Relaxed crystal structures

Hf6Cu7Zn16 (Fm-3m), relaxed in r2SCAN:
{"group": "Fm-3m", "cell": {"a": 11.923}, "sites": [["Hf", "24e", 0.3059, 0, 0], ["Cu", "4a", 0, 0, 0], ["Cu", "24d", 0, 0.25, 0.25], ["Zn", "32f", 0.1198, 0.1198, 0.1198], ["Zn", "32f", 0.3327, 0.3327, 0.3327]]}

Hf6Ni8Be15 (Fm-3m), relaxed in r2SCAN:
{"group": "Fm-3m", "cell": {"a": 10.923}, "sites": [["Hf", "24e", 0.2894, 0, 0], ["Ni", "32f", 0.1238, 0.1238, 0.1238], ["Be", "4a", 0, 0, 0], ["Be", "24d", 0, 0.25, 0.25], ["Be", "32f", 0.3232, 0.3232, 0.3232]]}

Hf6Rh7Al16 (Fm-3m), relaxed in r2SCAN:
{"group": "Fm-3m", "cell": {"a": 12.216}, "sites": [["Hf", "24e", 0.3137, 0, 0], ["Rh", "4a", 0, 0, 0], ["Rh", "24d", 0, 0.25, 0.25], ["Al", "32f", 0.1195, 0.1195, 0.1195], ["Al", "32f", 0.3369, 0.3369, 0.3369]]}

Hf6Ni16Si7 (Fm-3m), relaxed in r2SCAN:
{"group": "Fm-3m", "cell": {"a": 11.322}, "sites": [["Hf", "24e", 0.294, 0, 0], ["Ni", "32f", 0.1182, 0.1182, 0.1182], ["Ni", "32f", 0.3313, 0.3313, 0.3313], ["Si", "4a", 0, 0, 0], ["Si", "24d", 0, 0.25, 0.25]]}

Hf6Rh7Ga16 (Fm-3m), relaxed in r2SCAN:
{"group": "Fm-3m", "cell": {"a": 12.248}, "sites": [["Hf", "24e", 0.3091, 0, 0], ["Rh", "4a", 0, 0, 0], ["Rh", "24d", 0, 0.25, 0.25], ["Ga", "32f", 0.1224, 0.1224, 0.1224], ["Ga", "32f", 0.3442, 0.3442, 0.3442]]}

Hf6Ni8Be15 (Fm-3m), relaxed in PBEsol:
{"group": "Fm-3m", "cell": {"a": 10.867}, "sites": [["Hf", "24e", 0.2906, 0, 0], ["Ni", "32f", 0.1237, 0.1237, 0.1237], ["Be", "4a", 0, 0, 0], ["Be", "24d", 0, 0.25, 0.25], ["Be", "32f", 0.3232, 0.3232, 0.3232]]}

Hf6Pd7Al16 (Fm-3m), relaxed in r2SCAN:
{"group": "Fm-3m", "cell": {"a": 12.313}, "sites": [["Hf", "24e", 0.3171, 0, 0], ["Pd", "4a", 0, 0, 0], ["Pd", "24d", 0, 0.25, 0.25], ["Al", "32f", 0.1202, 0.1202, 0.1202], ["Al", "32f", 0.3341, 0.3341, 0.3341]]}

Hf6Ni7Al16 (Fm-3m), relaxed in r2SCAN:
{"group": "Fm-3m", "cell": {"a": 11.949}, "sites": [["Hf", "24e", 0.3116, 0, 0], ["Ni", "4a", 0, 0, 0], ["Ni", "24d", 0, 0.25, 0.25], ["Al", "32f", 0.119, 0.119, 0.119], ["Al", "32f", 0.3336, 0.3336, 0.3336]]}

Hf6Co7Al16 (Fm-3m), relaxed in r2SCAN:
{"group": "Fm-3m", "cell": {"a": 11.923}, "sites": [["Hf", "24e", 0.3039, 0, 0], ["Co", "4a", 0, 0, 0], ["Co", "24d", 0, 0.25, 0.25], ["Al", "32f", 0.1183, 0.1183, 0.1183], ["Al", "32f", 0.3337, 0.3337, 0.3337]]}

Hf6Co7Al16 (Fm-3m), no spin, relaxed in r2SCAN:
{"group": "Fm-3m", "cell": {"a": 11.903}, "sites": [["Hf", "24e", 0.3071, 0, 0], ["Co", "4a", 0, 0, 0], ["Co", "24d", 0, 0.25, 0.25], ["Al", "32f", 0.1184, 0.1184, 0.1184], ["Al", "32f", 0.3348, 0.3348, 0.3348]]}

Hf6Ir7Al16 (Fm-3m), relaxed in r2SCAN:
{"group": "Fm-3m", "cell": {"a": 12.236}, "sites": [["Hf", "24e", 0.3141, 0, 0], ["Ir", "4a", 0, 0, 0], ["Ir", "24d", 0, 0.25, 0.25], ["Al", "32f", 0.1198, 0.1198, 0.1198], ["Al", "32f", 0.3376, 0.3376, 0.3376]]}

Hf6Ni16Ge7 (Fm-3m), relaxed in r2SCAN:
{"group": "Fm-3m", "cell": {"a": 11.504}, "sites": [["Hf", "24e", 0.2948, 0, 0], ["Ni", "32f", 0.1185, 0.1185, 0.1185], ["Ni", "32f", 0.3316, 0.3316, 0.3316], ["Ge", "4a", 0, 0, 0], ["Ge", "24d", 0, 0.25, 0.25]]}

Hf6Os7Al16 (Fm-3m), relaxed in r2SCAN:
{"group": "Fm-3m", "cell": {"a": 12.261}, "sites": [["Hf", "24e", 0.2925, 0, 0], ["Os", "4a", 0, 0, 0], ["Os", "24d", 0, 0.25, 0.25], ["Al", "32f", 0.1197, 0.1197, 0.1197], ["Al", "32f", 0.3358, 0.3358, 0.3358]]}
